Relaxed point defects in Ba2BeN2 (I4/mmm)

Each is one defect in a periodic cell, named by the atoms that it adds and removes. Nearby atoms may have rearranged, and its site needn't be the most stable one. Unless it was free, the lattice is the bulk crystal's, which may come from another functional.

One N vacancy (Ba24Be12N23, charge +1), relaxed in r2SCAN:
59
Lattice="8.2072 -8.2072 0 10.2589 2.0518 -6.0716 10.2589 2.0518 6.0716" pbc="T T T"
Be 14.364 -2.05 -6.036
N 14.367 -2.046 -4.497
Ba 16.316 -3.992 -4.283
Ba 12.419 -0.101 -4.273
Ba 10.263 2.052 -2.015
Ba 10.261 -6.151 -1.803
Ba 14.362 -6.163 -1.811
Ba 18.475 -2.06 -1.81
Ba 10.25 -2.048 -1.813
Ba 22.582 -2.035 -1.758
Ba 18.461 2.046 -1.811
Ba 14.354 2.055 -1.806
Ba 6.141 -2.065 -1.746
Ba 14.358 -2.05 -1.748
N 16.456 -4.141 -1.596
N 12.267 0.042 -1.597
N 20.459 -4.161 -1.529
N 8.196 -4.106 -1.533
N 12.324 -4.095 -1.495
N 24.627 -4.09 -1.544
N 4.105 -0.011 -1.531
N 16.403 -0.013 -1.481
N 20.529 0.004 -1.542
N 8.267 0.062 -1.544
Be 16.432 -4.119 -0.056
Be 12.294 0.017 -0.057
Be 8.203 -4.128 0.006
Be 12.316 -4.1 0.038
Be 20.493 -4.126 0.008
Be 24.645 -4.096 -0.004
Be 4.081 -0.003 0.008
Be 8.229 0.024 -0.007
Be 20.521 0.024 -0.003
Be 16.408 -0.005 0.051
N 8.205 -4.139 1.546
N 16.401 -4.091 1.48
N 20.526 -4.091 1.546
N 24.65 -4.096 1.536
N 4.068 -0.001 1.548
N 8.192 -0.011 1.53
N 12.325 -0.013 1.479
N 20.517 0.032 1.537
N 12.293 -4.121 1.577
N 16.425 0.014 1.591
Ba 10.264 2.054 1.705
Ba 14.373 -6.151 1.82
Ba 10.376 -6.039 1.849
Ba 18.466 -2.059 1.829
Ba 10.265 -2.041 1.821
Ba 18.358 1.947 1.83
Ba 14.351 2.049 1.831
Ba 22.541 -2.073 1.868
Ba 6.183 -2.024 1.874
Ba 14.362 -2.047 1.863
Ba 16.419 -4.105 4.221
Ba 12.307 0 4.213
N 10.253 2.045 4.512
N 14.361 -2.057 4.578
Be 18.467 -6.149 5.992

One Ba vacancy (Ba23Be12N24, charge -2), relaxed in r2SCAN:
59
Lattice="8.2072 -8.2072 0 10.2589 2.0518 -6.0716 10.2589 2.0518 6.0716" pbc="T T T"
N 18.473 -6.152 -4.959
N 14.379 -2.062 -4.695
Ba 16.551 -4.24 -4.179
Ba 12.177 0.143 -4.171
Ba 14.36 -2.05 -1.979
Ba 6.113 -2.089 -1.851
Ba 22.606 -2.025 -1.854
Ba 10.248 -6.178 -1.834
Ba 18.481 2.072 -1.825
Ba 14.459 -6.142 -1.708
Ba 18.449 -2.154 -1.703
Ba 10.28 -1.958 -1.694
Ba 14.262 2.034 -1.715
N 12.287 -4.133 -1.587
N 16.435 0.023 -1.581
N 16.263 -3.946 -1.506
N 20.705 -3.915 -1.528
N 8.021 -0.191 -1.518
N 12.459 -0.155 -1.507
N 8.198 -4.146 -1.428
N 24.652 -4.094 -1.419
N 4.067 -0.013 -1.429
N 20.524 0.029 -1.415
Be 12.28 -4.138 -0.049
Be 16.353 -4.043 0.013
Be 20.61 -4.012 -0.009
Be 8.121 -0.091 0.003
Be 12.37 -0.065 0.013
Be 16.45 0.032 -0.043
Be 8.212 -4.123 0.105
Be 24.644 -4.11 0.113
Be 4.084 0.001 0.104
Be 20.514 0.017 0.116
Ba 10.261 2.047 1.319
N 12.274 -4.142 1.487
N 16.396 -4.1 1.546
N 20.563 -4.064 1.523
N 8.176 -0.036 1.535
N 12.322 -0.02 1.546
N 16.459 0.035 1.493
N 8.224 -4.106 1.648
N 4.095 0.012 1.646
N 24.64 -4.126 1.655
Ba 14.362 -2.052 1.68
N 20.505 0.008 1.659
Ba 6.127 -2.074 1.813
Ba 22.605 -2.025 1.813
Ba 10.167 -6.252 1.908
Ba 14.333 -6.19 1.946
Ba 10.233 -2.081 1.941
Ba 18.506 -2.021 1.933
Ba 14.4 2.088 1.939
Ba 18.563 2.154 1.923
N 10.256 2.049 4.133
Ba 16.449 -4.15 4.232
Ba 12.278 0.036 4.23
N 14.359 -2.052 4.377
Be 10.262 2.053 5.667
Be 14.368 -2.055 5.918

One Be vacancy (Ba24Be11N24, charge -2), relaxed in r2SCAN:
59
Lattice="8.2072 -8.2072 0 10.2589 2.0518 -6.0716 10.2589 2.0518 6.0716" pbc="T T T"
N 14.316 -2.133 -4.537
Ba 16.505 -4.236 -4.265
Ba 12.173 0.093 -4.273
N 10.083 1.862 -4.04
Ba 10.221 -6.195 -1.957
Ba 6.129 -2.077 -1.88
Ba 14.377 -2.033 -1.857
Ba 18.468 -2.049 -1.88
Ba 14.362 2.052 -1.887
Ba 14.397 -6.15 -1.776
Ba 10.268 -2.013 -1.779
Ba 22.59 -2.031 -1.788
N 20.593 -4.029 -1.711
Ba 18.534 2.115 -1.684
Ba 18.523 -6.096 -1.639
N 8.243 -4.06 -1.601
N 4.143 0.042 -1.599
N 16.472 0.056 -1.605
N 24.648 -4.086 -1.469
N 12.383 -4.034 -1.464
N 16.435 -4.009 -1.533
N 12.406 0.023 -1.536
N 20.532 0.027 -1.467
N 8.155 -0.049 -1.356
Be 20.579 -4.044 -0.171
Be 8.216 -4.084 -0.067
Be 4.123 0.01 -0.065
Be 16.415 -0.001 -0.067
Be 4.105 -4.105 -0.001
Be 16.375 -4.064 0.001
Be 12.353 -0.041 -0.003
Be 12.311 -4.104 0.065
Be 24.604 -4.113 0.063
Be 20.51 -0.021 0.065
Be 8.147 -0.06 0.169
N 20.572 -4.055 1.354
N 8.194 -4.131 1.466
N 16.322 -4.127 1.534
N 12.291 -0.096 1.53
N 16.345 -0.071 1.462
N 4.08 -0.017 1.467
N 12.254 -4.161 1.603
N 24.584 -4.145 1.597
N 20.484 -0.045 1.599
Ba 10.203 1.991 1.64
Ba 10.2 -6.222 1.682
N 8.134 -0.077 1.709
Ba 6.134 -2.071 1.788
Ba 18.459 -2.091 1.774
Ba 14.33 2.04 1.78
Ba 14.364 -6.156 1.883
Ba 10.263 -2.053 1.888
Ba 14.348 -2.068 1.856
Ba 22.597 -2.024 1.876
Ba 18.506 2.086 1.959
N 18.642 -5.965 4.037
Ba 16.553 -4.199 4.268
Ba 12.221 0.131 4.26
N 14.413 -1.973 4.535

One Be vacancy (Ba24Be11N24, charge -1, atomic moments summing to 0.8 μB), loosely relaxed in r2SCAN:
59
Lattice="8.2072 -8.2072 0 10.2589 2.0518 -6.0716 10.2589 2.0518 6.0716" pbc="T T T"
N 14.347 -2.069 -4.534
Ba 16.46 -4.153 -4.267
Ba 12.266 0.044 -4.264
N 10.256 2.046 -4.106
Ba 6.148 -2.063 -1.851
Ba 10.219 -6.198 -1.831
Ba 14.367 -6.158 -1.828
Ba 18.463 -2.058 -1.839
Ba 10.26 -2.046 -1.82
Ba 14.365 -2.045 -1.835
Ba 22.585 -2.039 -1.819
Ba 14.358 2.047 -1.839
Ba 18.505 2.096 -1.8
Ba 18.468 -6.151 -1.684
N 8.226 -4.099 -1.55
N 12.321 -4.098 -1.527
N 16.401 -4.055 -1.536
N 20.573 -4.052 -1.547
N 24.637 -4.098 -1.521
N 4.111 0.014 -1.548
N 8.174 -0.037 -1.525
N 12.359 -0.014 -1.535
N 16.432 0.014 -1.548
N 20.524 0.014 -1.52
Be 4.104 -4.104 -0.001
Be 8.213 -4.099 -0.015
Be 12.303 -4.112 0.01
Be 16.38 -4.069 -0.001
Be 20.565 -4.058 -0.012
Be 24.616 -4.107 0.013
Be 4.11 0.003 -0.014
Be 8.162 -0.047 0.01
Be 12.346 -0.036 -0.001
Be 16.423 0.007 -0.01
Be 20.515 -0.006 0.014
N 8.203 -4.118 1.518
N 12.295 -4.119 1.547
N 16.365 -4.091 1.533
N 20.554 -4.067 1.523
N 24.616 -4.117 1.548
N 8.154 -0.052 1.545
N 12.325 -0.051 1.534
N 4.089 -0.006 1.519
N 16.406 -0.008 1.527
N 20.503 -0.005 1.548
Ba 18.471 -6.153 1.682
Ba 10.216 -6.199 1.804
Ba 14.37 -6.153 1.842
Ba 6.142 -2.068 1.824
Ba 14.366 -2.053 1.835
Ba 18.465 -2.06 1.821
Ba 10.263 -2.048 1.835
Ba 22.578 -2.046 1.842
Ba 14.361 2.053 1.821
Ba 18.499 2.092 1.822
N 18.474 -6.152 4.105
Ba 16.465 -4.149 4.264
Ba 12.269 0.048 4.264
N 14.378 -2.036 4.533

One interstitial N atom (Ba24Be12N25, charge +1), loosely relaxed in r2SCAN:
61
Lattice="8.2072 -8.2072 0 10.2589 2.0518 -6.0716 10.2589 2.0518 6.0716" pbc="T T T"
N 10.245 1.936 -4.552
N 14.392 -2.078 -4.537
Ba 12.49 0.172 -4.204
Ba 16.423 -4.067 -4.148
Ba 10.222 -2.056 -1.941
Ba 22.53 -2.037 -1.904
Ba 18.433 2.033 -1.899
Ba 10.203 -6.13 -1.829
Ba 6.142 -2.075 -1.821
Ba 14.31 -2.036 -1.819
Ba 18.439 -2.028 -1.772
Ba 10.244 2.03 -1.822
Ba 14.323 -6.157 -1.712
N 20.485 0.002 -1.699
Ba 14.367 2.09 -1.701
N 12.259 -4.09 -1.623
N 20.517 -4.083 -1.558
N 8.199 -0.002 -1.62
N 8.185 -4.094 -1.493
N 12.272 0.001 -1.491
N 16.404 0.022 -1.542
N 16.369 -4.117 -1.444
N 24.589 -4.101 -1.449
N 4.084 0.02 -1.449
Be 20.485 0.003 -0.184
Be 12.266 -4.111 -0.085
Be 8.181 0.008 -0.081
Be 8.171 -4.121 0.041
Be 20.48 -4.052 -0.022
Be 12.272 0.015 0.043
Be 16.36 0.012 -0.005
Be 24.605 -0.011 -0.002
Be 20.487 4.049 -0.018
Be 16.328 -4.136 0.082
Be 24.583 -4.106 0.075
Be 4.119 0.034 0.077
N 12.267 -4.14 1.449
N 19.857 -0.173 1.364
N 21.104 0.177 1.365
N 20.448 -4.004 1.516
N 8.166 0.027 1.452
N 16.298 0.015 1.532
N 8.164 -4.155 1.58
N 16.293 -4.139 1.624
N 24.581 -4.109 1.615
N 4.142 0.029 1.619
N 12.27 0.041 1.582
Ba 10.225 -2.053 1.697
Ba 10.228 -6.117 1.82
Ba 6.169 -2.06 1.832
Ba 22.662 -2.149 1.78
Ba 14.283 -2.045 1.828
Ba 10.222 2.018 1.817
Ba 18.3 2.144 1.783
Ba 14.323 -6.16 1.871
Ba 18.215 -2.232 1.878
Ba 14.285 2.022 1.919
Ba 12.262 -0.032 4.304
Ba 16.346 -4.135 4.371
N 18.414 -6.164 4.518
N 14.318 -2.06 4.532

One interstitial N atom (Ba24Be12N25, charge +3), loosely relaxed in r2SCAN:
61
Lattice="8.2072 -8.2072 0 10.2589 2.0518 -6.0716 10.2589 2.0518 6.0716" pbc="T T T"
Be 18.434 -6.139 -5.953
Be 14.31 -2.083 -5.971
N 14.36 -2.046 -4.434
N 10.247 1.997 -4.409
Ba 12.374 0.078 -4.301
Ba 16.454 -4.19 -4.184
N 8.207 -2.074 -2.062
Ba 10.889 -2.053 -2.01
Ba 10.294 -6.182 -1.879
Ba 14.322 -6.133 -1.873
Ba 22.539 -2.078 -1.911
Ba 14.391 2.075 -1.911
Ba 14.546 -2.066 -1.798
Ba 18.487 -2.046 -1.843
Ba 18.426 2.048 -1.845
Ba 18.584 -6.098 -1.747
N 20.479 -0.023 -1.652
N 12.397 -4.245 -1.639
N 20.498 -4.135 -1.57
N 24.646 -4.066 -1.562
N 16.457 0.029 -1.646
N 4.011 0.15 -1.634
N 8.193 -3.252 -1.454
N 16.44 -4.211 -1.42
N 8.216 -0.906 -1.44
N 12.413 0.054 -1.442
Be 12.352 -4.187 -0.1
Be 16.382 0.013 -0.111
Be 20.547 -0.01 -0.116
Be 4.058 0.088 -0.096
Be 20.469 -4.075 -0.031
Be 24.67 -4.128 -0.022
Be 8.191 -3.734 0.045
Be 8.218 -0.391 0.045
Be 16.443 -4.117 0.114
Be 12.357 0.03 0.09
N 8.199 -4.185 1.448
N 12.305 -4.106 1.422
N 4.111 0.007 1.427
N 16.312 -0.027 1.417
N 20.611 0.024 1.41
N 8.222 0.093 1.439
N 20.446 -4.067 1.505
N 24.685 -4.145 1.514
Ba 22.645 -2.115 1.637
N 12.306 -0.009 1.627
Ba 14.289 2.121 1.648
N 16.42 -4.047 1.658
Ba 10.24 -6.166 1.76
Ba 14.376 -6.156 1.763
Ba 6.064 -2.066 1.773
Ba 14.306 -2.119 1.78
Ba 10.337 -2.038 1.762
Ba 18.432 -1.901 1.842
Ba 18.42 -6.065 1.884
Ba 18.485 1.897 1.853
Ba 15.775 0.006 4.064
Ba 16.287 -4.15 4.328
Ba 12.132 0.026 4.28
N 14.259 -2.104 4.64
N 18.442 -6.044 4.656

One interstitial N atom (Ba24Be12N25, charge -1), loosely relaxed in r2SCAN:
61
Lattice="8.2072 -8.2072 0 10.2589 2.0518 -6.0716 10.2589 2.0518 6.0716" pbc="T T T"
Be 18.434 -6.159 -6.045
Be 14.324 -2.048 -6.045
N 14.298 -2.063 -4.508
N 10.209 2.024 -4.507
Ba 16.351 -4.127 -4.225
Ba 12.225 -0.051 -4.242
N 10.217 -2.051 -3.783
N 20.49 0.004 -1.942
Ba 14.329 -6.155 -1.82
Ba 10.232 -6.119 -1.793
Ba 14.295 -2.065 -1.802
Ba 18.414 -2.07 -1.794
Ba 22.541 -2.054 -1.79
Ba 6.157 -2.047 -1.796
Ba 10.207 2.017 -1.8
Ba 14.317 2.042 -1.812
Ba 18.429 2.057 -1.787
N 8.125 -4.155 -1.473
N 12.325 -4.136 -1.466
N 16.388 -4.094 -1.514
N 20.485 -4.102 -1.502
N 24.595 -4.099 -1.517
Ba 10.22 -2.056 -1.451
N 4.076 0.004 -1.515
N 16.381 -0.001 -1.503
N 8.136 0.055 -1.47
N 12.337 0.062 -1.484
Be 20.486 0 -0.454
Be 16.39 -4.09 0.023
Be 20.479 -4.102 0.034
Be 24.584 -4.105 0.021
Be 4.056 -0.014 0.023
Be 16.38 -0.006 0.032
Be 12.33 0.056 0.048
Be 8.118 -4.159 0.059
Be 12.32 -4.149 0.065
Be 8.127 0.044 0.061
N 20.476 -0.003 0.988
N 8.114 -4.16 1.594
N 12.305 -4.152 1.602
N 16.396 -4.086 1.562
N 20.477 -4.09 1.572
N 24.576 -4.111 1.56
N 4.036 -0.034 1.561
N 8.126 0.023 1.597
N 12.318 0.044 1.582
N 16.389 -0.004 1.57
Ba 10.222 -2.055 1.725
Ba 14.329 -6.15 1.836
Ba 18.479 -2 1.833
Ba 22.48 -1.995 1.83
Ba 18.485 1.998 1.843
Ba 14.352 2.08 1.845
Ba 10.212 -6.153 1.85
Ba 18.44 -6.158 1.853
Ba 6.119 -2.066 1.858
Ba 14.328 -2.044 1.853
Ba 16.389 -4.094 4.253
Ba 12.296 0.016 4.271
N 18.448 -6.145 4.563
N 14.341 -2.036 4.563

One interstitial N atom (Ba24Be12N25, charge -3), loosely relaxed in r2SCAN:
61
Lattice="8.2072 -8.2072 0 10.2589 2.0518 -6.0716 10.2589 2.0518 6.0716" pbc="T T T"
Be 18.482 -6.137 -6.041
Be 14.409 -2.071 -6.039
N 18.495 -6.125 -4.508
N 14.423 -2.068 -4.507
Ba 16.433 -4.083 -4.218
Ba 12.307 -0.028 -4.235
Ba 10.243 -6.159 -1.836
Ba 14.364 -6.173 -1.842
Ba 10.263 -2.069 -1.819
Ba 6.132 -2.049 -1.814
Ba 14.374 -2.022 -1.776
Ba 18.453 -1.98 -1.772
Ba 22.533 -2.021 -1.771
Ba 10.242 2.03 -1.826
Ba 14.391 2.013 -1.806
Ba 18.462 1.984 -1.765
N 16.157 0.003 -1.588
N 20.773 0.003 -1.611
N 12.274 -4.154 -1.511
N 8.198 -4.101 -1.534
N 16.386 -4.145 -1.511
N 20.478 -4.127 -1.52
N 24.651 -4.095 -1.53
N 4.117 0.036 -1.534
N 8.194 -0.021 -1.528
N 12.251 0.007 -1.514
Be 8.208 -4.089 -0.002
Be 12.297 -4.139 0.022
Be 16.393 -4.126 0.021
Be 20.483 -4.123 0.013
Be 24.655 -4.088 0.003
Be 4.117 0.031 0
Be 8.203 -0.019 0.003
Be 12.264 0.014 0.019
Be 16.781 -0.005 0.018
N 18.466 -0.002 0.009
Be 20.153 -0.001 -0.017
N 8.214 -4.099 1.528
N 20.482 -4.118 1.544
N 24.667 -4.084 1.535
N 4.131 0.043 1.533
N 8.215 0.005 1.534
N 12.303 -4.14 1.556
N 16.385 -4.119 1.553
N 12.258 0.022 1.551
N 16.139 -0.016 1.598
N 20.788 0.008 1.577
Ba 10.279 -2.052 1.812
Ba 6.143 -2.047 1.822
Ba 14.369 -2.007 1.835
Ba 18.473 -1.992 1.777
Ba 22.55 -2.02 1.824
Ba 14.381 2.017 1.806
Ba 18.477 1.983 1.775
Ba 14.373 -6.157 1.852
Ba 10.251 -6.14 1.858
Ba 10.254 2.031 1.862
Ba 16.424 -4.093 4.259
Ba 12.288 -0.046 4.289
N 18.487 -6.136 4.57
N 14.412 -2.076 4.572

One interstitial N atom (Ba24Be12N25, charge +2, atomic moments summing to 0.6 μB), loosely relaxed in r2SCAN:
61
Lattice="8.2072 -8.2072 0 10.2589 2.0518 -6.0716 10.2589 2.0518 6.0716" pbc="T T T"
Be 14.308 -2.085 -5.984
Be 18.434 -6.146 -5.938
N 14.365 -2.058 -4.447
N 10.248 1.989 -4.393
Ba 12.361 0.053 -4.299
Ba 16.455 -4.185 -4.165
N 8.203 -2.053 -2.08
Ba 10.817 -2.075 -1.986
Ba 10.285 -6.156 -1.883
Ba 14.333 -6.146 -1.872
Ba 22.532 -2.067 -1.936
Ba 14.392 2.067 -1.928
Ba 14.52 -2.075 -1.795
Ba 18.488 -2.037 -1.828
Ba 18.443 2.038 -1.832
Ba 18.568 -6.12 -1.719
N 12.407 -4.251 -1.653
N 16.447 0.025 -1.686
N 20.481 -0.021 -1.682
N 4.002 0.141 -1.651
N 20.5 -4.148 -1.572
N 24.638 -4.059 -1.568
N 16.431 -4.223 -1.4
N 8.205 -3.261 -1.414
N 8.199 -0.861 -1.404
N 12.422 0.049 -1.449
Be 12.363 -4.185 -0.114
Be 16.374 0.008 -0.149
Be 20.554 -0.005 -0.145
Be 4.048 0.078 -0.112
Be 20.472 -4.082 -0.032
Be 24.666 -4.129 -0.028
Be 16.442 -4.115 0.133
Be 8.198 -3.75 0.062
Be 8.211 -0.358 0.064
Be 12.363 0.036 0.083
N 12.318 -4.097 1.408
N 4.098 -0.001 1.411
N 16.306 -0.031 1.374
N 20.625 0.036 1.378
N 8.189 -4.198 1.486
N 24.681 -4.153 1.508
N 20.457 -4.06 1.504
N 8.225 0.105 1.482
N 12.306 0.009 1.62
Ba 14.293 2.105 1.648
N 16.424 -4.036 1.677
Ba 6.097 -2.073 1.73
Ba 22.63 -2.104 1.653
Ba 10.312 -2.035 1.743
Ba 10.235 -6.15 1.761
Ba 14.385 -6.157 1.764
Ba 14.305 -2.111 1.779
Ba 18.419 -6.07 1.898
Ba 18.441 -1.885 1.876
Ba 18.491 1.881 1.876
Ba 15.847 0.006 4.086
Ba 16.307 -4.131 4.337
Ba 12.146 0.015 4.269
N 14.248 -2.103 4.628
N 18.447 -6.042 4.672

One interstitial N atom (Ba24Be12N25, charge -2, atomic moments summing to 0.7 μB), loosely relaxed in r2SCAN:
61
Lattice="8.2072 -8.2072 0 10.2589 2.0518 -6.0716 10.2589 2.0518 6.0716" pbc="T T T"
Be 18.478 -6.134 -6.047
N 18.491 -6.129 -4.514
N 14.41 -2.073 -4.536
Ba 16.42 -4.084 -4.218
Ba 12.311 -0.033 -4.217
Ba 6.156 -2.053 -1.86
Ba 10.257 -6.174 -1.842
Ba 14.347 -6.162 -1.825
Ba 10.249 -2.061 -1.786
Ba 14.373 -2.021 -1.798
Ba 18.452 -2.043 -1.799
Ba 22.54 -2.021 -1.765
Ba 10.247 2.032 -1.804
Ba 14.385 2.017 -1.844
Ba 18.457 2.052 -1.787
N 4.096 0.003 -1.58
N 16.187 -0.002 -1.641
N 12.271 -4.165 -1.479
N 8.183 -4.114 -1.541
N 16.391 -4.136 -1.505
N 20.472 -4.12 -1.541
N 24.608 -4.092 -1.515
N 8.175 -0.015 -1.518
N 12.262 0.014 -1.477
N 20.636 -0.005 -1.533
Be 16.785 -0.005 -0.072
Be 4.131 -4.114 0.003
Be 8.209 -4.102 -0.009
Be 16.401 -4.129 0.028
Be 20.501 -4.126 -0.009
Be 24.634 -4.084 0.018
Be 4.11 0.021 -0.043
Be 8.206 -0.006 0.013
N 18.466 -0.001 0.006
Be 12.301 -4.126 0.053
Be 12.279 0.004 0.054
Be 20.146 0 0.076
N 8.232 -4.105 1.521
N 20.521 -4.125 1.524
N 8.239 0.019 1.544
N 16.28 -0.01 1.53
N 4.132 0.054 1.489
N 12.32 -4.102 1.589
N 16.405 -4.128 1.562
N 24.672 -4.082 1.551
N 12.292 -0.001 1.59
N 20.759 0.008 1.639
Ba 10.275 -6.154 1.832
Ba 18.466 -2.06 1.793
Ba 6.157 -2.044 1.797
Ba 14.377 -2.021 1.819
Ba 22.555 -2.016 1.849
Ba 10.266 2.036 1.848
Ba 14.388 2.013 1.787
Ba 18.478 2.044 1.807
Ba 14.359 -6.146 1.86
Ba 10.25 -2.053 1.86
Ba 16.403 -4.091 4.273
Ba 12.293 -0.043 4.315
N 14.376 -2.057 4.54
N 18.472 -6.134 4.563

One interstitial Be atom (Ba24Be13N24, charge +2), loosely relaxed in r2SCAN:
61
Lattice="8.2072 -8.2072 0 10.2589 2.0518 -6.0716 10.2589 2.0518 6.0716" pbc="T T T"
N 14.223 -2.035 -4.681
N 18.491 -6.028 -4.587
Ba 12.322 0.113 -4.363
Ba 16.395 -3.92 -4.221
Ba 8.203 0.607 -4.002
Ba 6.243 -2.071 -1.897
Ba 10.167 -2.032 -1.914
Ba 14.277 -2.012 -1.943
Ba 22.585 -2.042 -1.825
Ba 14.358 2.052 -1.819
Ba 10.341 -6.25 -1.656
Ba 14.3 -6.068 -1.665
Ba 18.538 -6.071 -1.746
Ba 18.447 -2.051 -1.708
N 12.245 -0.012 -1.681
Ba 18.477 2.053 -1.72
N 12.258 -4.063 -1.55
N 16.41 -4.116 -1.579
N 16.277 -0.023 -1.601
N 20.654 0.015 -1.584
N 4.156 -0.048 -1.525
N 8.193 -4.101 -1.403
N 20.503 -4.103 -1.422
N 24.636 -4.108 -1.421
N 8.228 -0.011 -1.407
Be 12.335 -0.024 -0.139
Be 16.491 -0.002 -0.119
Be 20.384 0 -0.107
Be 16.404 -4.161 -0.042
Be 12.297 -4.069 -0.014
Be 4.118 -0.035 0.009
Be 20.584 -4.154 0.102
Be 8.219 -4.1 0.125
Be 24.566 -4.056 0.104
Be 8.204 -0.003 0.121
Be 18.398 -0.001 1.216
N 12.444 -0.016 1.392
N 16.896 0.032 1.376
N 19.9 -0.033 1.366
N 16.406 -4.215 1.492
N 12.372 -4.097 1.521
N 4.039 -0.005 1.544
N 20.638 -4.205 1.641
N 24.515 -4.009 1.642
N 8.226 -4.082 1.666
Ba 14.37 -2.155 1.712
N 8.192 -0.018 1.662
Ba 10.252 -2.085 1.775
Ba 22.573 -2.089 1.827
Ba 6.162 -2.017 1.774
Ba 10.276 1.869 1.836
Ba 14.383 2.068 1.848
Ba 14.366 -6.196 1.929
Ba 10.266 -6.104 1.923
Ba 18.493 -2.66 2.063
Ba 12.392 -0.048 4.146
Ba 16.347 -4.18 4.325
N 14.421 -2.046 4.389
N 18.475 -6.147 4.487
Be 14.331 -2.031 5.931
Be 18.487 -6.092 6.023

N in place of one Ba atom (Ba23Be12N25, charge -1), loosely relaxed in r2SCAN:
60
Lattice="8.2072 -8.2072 0 10.2589 2.0518 -6.0716 10.2589 2.0518 6.0716" pbc="T T T"
N 18.487 -6.149 -4.967
N 14.392 -2.105 -4.748
Ba 20.377 -4.211 -4.162
Ba 12.134 0.129 -4.18
Ba 16.533 -4.268 -4.141
Ba 14.246 -2.111 -2.041
Ba 6.084 -2.121 -1.94
Ba 18.491 2.062 -1.863
Ba 10.217 -6.192 -1.78
Ba 22.695 -1.983 -1.822
Ba 14.447 1.851 -1.769
Ba 14.422 -6.164 -1.717
Ba 10.236 -1.963 -1.697
Ba 18.225 -2.02 -1.746
N 16.381 -0.041 -1.651
N 21.037 -4.187 -1.455
N 12.221 -4.145 -1.525
N 16.13 -3.931 -1.478
N 7.952 -0.228 -1.533
N 4.032 -0.078 -1.461
N 12.448 -0.099 -1.506
N 19.759 -4.251 -1.395
N 24.634 -4.175 -1.433
N 8.147 -4.147 -1.442
N 20.479 -0.191 -1.411
Be 16.421 0.007 -0.105
Be 12.228 -4.161 0.011
Be 16.297 -4.051 0.031
Be 8.077 -0.114 -0.015
Be 12.353 -0.036 0.016
Be 8.184 -4.14 0.09
Be 20.505 -4.107 0.113
Be 24.629 -4.145 0.102
Be 20.491 -0.074 0.121
Be 4.053 -0.041 0.072
Ba 10.185 2.009 1.34
N 16.455 0.045 1.413
N 8.151 -0.047 1.516
N 12.238 -4.161 1.551
N 8.217 -4.128 1.632
N 16.391 -4.107 1.564
N 24.627 -4.128 1.644
N 20.568 -4.039 1.622
Ba 14.339 -2.074 1.612
N 4.073 -0.023 1.612
N 12.316 -0.015 1.551
Ba 6.1 -2.122 1.664
N 20.499 0.009 1.661
Ba 14.287 -6.191 1.931
Ba 10.225 -2.128 1.945
Ba 18.481 -2.066 1.923
Ba 22.574 -2.061 1.863
Ba 14.359 2.082 1.9
Ba 18.536 2.125 1.888
N 10.206 1.963 4.13
Ba 16.443 -4.162 4.233
Ba 12.268 0.014 4.21
N 14.302 -2.128 4.327
Be 10.236 2.007 5.662
Be 14.351 -2.101 5.873

N in place of one Ba atom (Ba23Be12N25, charge -3), loosely relaxed in r2SCAN:
60
Lattice="8.2072 -8.2072 0 10.2589 2.0518 -6.0716 10.2589 2.0518 6.0716" pbc="T T T"
N 10.322 1.986 -4.97
N 14.333 -2.024 -4.691
Ba 12.202 0.106 -4.219
Ba 16.611 -4.301 -4.068
Ba 20.434 -4.252 -4.1
Ba 8.37 0.092 -4.072
Ba 14.312 -1.995 -1.964
Ba 10.264 -6.229 -1.841
Ba 6.128 -2.116 -1.843
Ba 22.639 -2.025 -1.833
Ba 18.538 2.041 -1.815
Ba 14.561 -6.109 -1.657
Ba 18.425 -2.252 -1.671
Ba 10.294 -1.991 -1.706
Ba 14.291 2.025 -1.723
N 12.265 -4.14 -1.557
N 16.428 0.05 -1.564
N 20.835 -3.947 -1.505
N 16.032 -3.726 -1.527
N 8.052 -0.332 -1.469
N 12.391 -0.085 -1.539
N 8.224 -4.197 -1.398
N 24.699 -4.12 -1.383
N 4.103 -0.049 -1.445
N 20.555 -0.002 -1.425
N 17.076 -4.774 -1.334
Be 12.283 -4.169 -0.022
Be 16.439 -4.124 0.024
Be 20.689 -4.022 0.008
Be 8.119 -0.174 0.04
Be 12.366 -0.054 -0.016
Be 16.476 0.029 -0.029
Be 8.24 -4.174 0.132
Be 24.693 -4.136 0.147
Be 4.124 -0.015 0.089
Be 20.535 -0.021 0.109
Ba 18.432 -6.13 1.104
N 12.299 -4.171 1.514
N 20.588 -4.075 1.536
N 12.364 -0.043 1.514
N 16.5 0.015 1.507
N 16.406 -4.077 1.575
N 8.161 -0.066 1.568
N 4.136 0.015 1.63
N 8.265 -4.154 1.676
N 24.692 -4.158 1.691
Ba 14.421 -2.11 1.662
N 20.524 -0.032 1.651
Ba 6.157 -2.139 1.844
Ba 22.664 -2.054 1.849
Ba 14.436 2.075 1.928
Ba 14.363 -6.228 1.987
Ba 10.236 -2.115 1.954
Ba 18.531 -2.046 1.973
N 10.289 2.018 4.129
Ba 16.496 -4.176 4.232
Ba 12.28 0.037 4.165
N 14.398 -2.084 4.38
Be 10.298 2.009 5.658
Be 14.375 -2.064 5.92
